Relaxed structures: Sr(111) on Ti2N(110) (anti-rutile structure)

The metal film is strained to fit the substrate, and the learned potential PET-MAD placed it. DFT then relaxed the substrate's upper half and the film's two nearest planes, with the rest of the film rigid.

The strained film alone (32 Sr atoms), relaxed in r2SCAN+rVV10:
32
Lattice="-6.9649 3.0186 0 -6.9649 -15.0929 0 0 0 33.7394" pbc="T T F"
Sr -12.896 -11.271 17.82
Sr -8.576 -10.905 17.804
Sr -11.189 -7.485 17.807
Sr -6.827 -7.123 17.845
Sr -9.444 -3.716 17.79
Sr -5.092 -3.345 17.791
Sr -7.677 0.053 17.781
Sr -3.331 0.409 17.807
Sr -8.197 -13.426 21.223
Sr -10.807 -10.017 21.216
Sr -6.456 -9.647 21.215
Sr -9.066 -6.247 21.224
Sr -4.711 -5.878 21.215
Sr -7.327 -2.48 21.216
Sr -2.987 -2.106 21.247
Sr -5.576 1.294 21.211
Sr -10.435 -12.548 24.703
Sr -6.082 -12.171 24.703
Sr -8.693 -8.775 24.703
Sr -4.34 -8.398 24.703
Sr -6.952 -5.002 24.703
Sr -2.599 -4.624 24.703
Sr -5.211 -1.228 24.703
Sr -0.858 -0.851 24.703
Sr -12.756 -11.542 28.205
Sr -8.403 -11.165 28.205
Sr -11.015 -7.769 28.205
Sr -6.662 -7.391 28.205
Sr -9.274 -3.995 28.205
Sr -4.921 -3.618 28.205
Sr -7.533 -0.222 28.205
Sr -3.18 0.155 28.205

The substrate's slab alone (36 N and 72 Ti atoms), relaxed in r2SCAN+rVV10:
108
Lattice="-6.9649 3.0186 0 -6.9649 -15.0929 0 0 0 33.7394" pbc="T T F"
Ti -10.447 -12.077 5.5
Ti -10.447 -9.058 5.5
Ti -10.447 -6.04 5.5
Ti -3.482 -6.04 5.5
Ti -3.482 -3.021 5.5
Ti -3.482 -0.003 5.5
N -6.966 -12.076 6.722
N -6.966 -9.058 6.722
N -6.966 -6.039 6.722
N -6.966 -3.021 6.722
N -6.966 -0.002 6.722
N -0.001 -0.002 6.722
Ti -8.343 -13.585 6.791
Ti -12.555 -10.567 6.793
N -10.449 -10.567 6.791
Ti -8.343 -10.567 6.791
Ti -5.59 -10.567 6.793
N -10.449 -7.549 6.791
Ti -8.343 -7.548 6.791
Ti -5.59 -7.549 6.793
N -3.484 -7.549 6.791
Ti -8.343 -4.53 6.791
Ti -5.59 -4.53 6.793
N -3.484 -4.53 6.791
Ti -8.343 -1.511 6.791
Ti -5.59 -1.511 6.793
N -3.484 -1.511 6.791
Ti -1.378 -1.511 6.791
Ti -5.59 1.507 6.793
N -3.484 1.507 6.791
Ti -10.447 -12.076 8.202
Ti -10.447 -9.057 8.202
Ti -10.447 -6.039 8.202
Ti -3.483 -6.039 8.202
Ti -3.483 -3.02 8.202
Ti -3.483 -0.001 8.202
Ti -6.966 -12.075 8.864
Ti -6.966 -9.056 8.864
Ti -6.966 -6.037 8.864
Ti -6.966 -3.019 8.864
Ti -6.966 0 8.864
Ti -0.001 0 8.864
Ti -9.032 -13.584 10.272
N -6.965 -13.584 10.272
N -10.447 -12.074 10.272
Ti -11.863 -10.565 10.272
Ti -9.032 -10.565 10.272
N -6.965 -10.565 10.272
Ti -4.898 -10.565 10.272
N -10.447 -9.056 10.272
Ti -9.032 -7.546 10.272
N -6.965 -7.546 10.272
Ti -4.898 -7.546 10.272
N -10.447 -6.037 10.272
N -3.483 -6.037 10.272
Ti -9.032 -4.528 10.272
N -6.965 -4.528 10.272
Ti -4.898 -4.528 10.272
N -3.483 -3.019 10.272
Ti -9.032 -1.509 10.272
N -6.965 -1.509 10.272
Ti -4.898 -1.509 10.272
Ti -2.067 -1.509 10.272
N -3.483 0 10.272
N -6.965 1.509 10.272
Ti -4.898 1.509 10.272
Ti -6.965 -12.075 11.679
Ti -6.965 -9.056 11.679
Ti -6.965 -6.038 11.679
Ti -6.965 -3.019 11.679
Ti -6.965 0 11.679
Ti 0 0 11.679
Ti -10.447 -12.076 12.34
Ti -10.447 -9.057 12.34
Ti -10.447 -6.038 12.34
Ti -3.483 -6.038 12.34
Ti -3.483 -3.02 12.34
Ti -3.483 -0.001 12.34
N -10.447 -10.567 13.75
N -10.447 -7.548 13.75
N -10.447 -4.53 13.75
N -3.482 -4.53 13.75
N -3.482 -1.511 13.75
N -3.482 1.507 13.75
Ti -8.342 -13.585 13.752
N -6.965 -12.076 13.821
Ti -12.553 -10.567 13.752
Ti -8.342 -10.567 13.752
Ti -5.588 -10.567 13.752
N -6.965 -9.057 13.821
Ti -8.342 -7.548 13.752
Ti -5.588 -7.548 13.752
N -6.965 -6.039 13.821
Ti -8.342 -4.53 13.752
Ti -5.588 -4.53 13.752
N -6.965 -3.02 13.821
Ti -8.342 -1.511 13.752
Ti -5.589 -1.511 13.752
Ti -1.377 -1.511 13.752
N -6.965 -0.002 13.821
N 0 -0.002 13.821
Ti -5.589 1.508 13.752
Ti -10.447 -12.077 15.042
Ti -10.447 -9.058 15.042
Ti -10.447 -6.04 15.042
Ti -3.483 -6.04 15.042
Ti -3.483 -3.021 15.042
Ti -3.483 -0.002 15.042

The strained film alone (32 Sr atoms), relaxed in r2SCAN+rVV10:
32
Lattice="-6.9649 3.0186 0 -6.9649 -15.0929 0 0 0 33.7394" pbc="T T F"
Sr -12.865 -11.227 17.323
Sr -8.512 -10.849 17.323
Sr -11.124 -7.453 17.323
Sr -6.771 -7.076 17.323
Sr -9.383 -3.68 17.323
Sr -5.03 -3.303 17.323
Sr -7.641 0.093 17.323
Sr -3.288 0.471 17.323
Sr -8.156 -13.363 20.779
Sr -10.768 -9.967 20.779
Sr -6.415 -9.59 20.779
Sr -9.027 -6.193 20.779
Sr -4.674 -5.816 20.779
Sr -7.286 -2.421 20.779
Sr -2.932 -2.043 20.779
Sr -5.544 1.353 20.779
Sr -10.299 -12.472 24.291
Sr -5.946 -12.095 24.291
Sr -8.558 -8.699 24.291
Sr -4.205 -8.321 24.291
Sr -6.817 -4.926 24.291
Sr -2.464 -4.548 24.291
Sr -5.075 -1.152 24.291
Sr -0.722 -0.775 24.291
Sr -12.621 -11.466 27.794
Sr -8.268 -11.089 27.794
Sr -10.879 -7.693 27.794
Sr -6.526 -7.315 27.794
Sr -9.138 -3.919 27.794
Sr -4.785 -3.542 27.794
Sr -7.397 -0.146 27.794
Sr -3.044 0.231 27.794
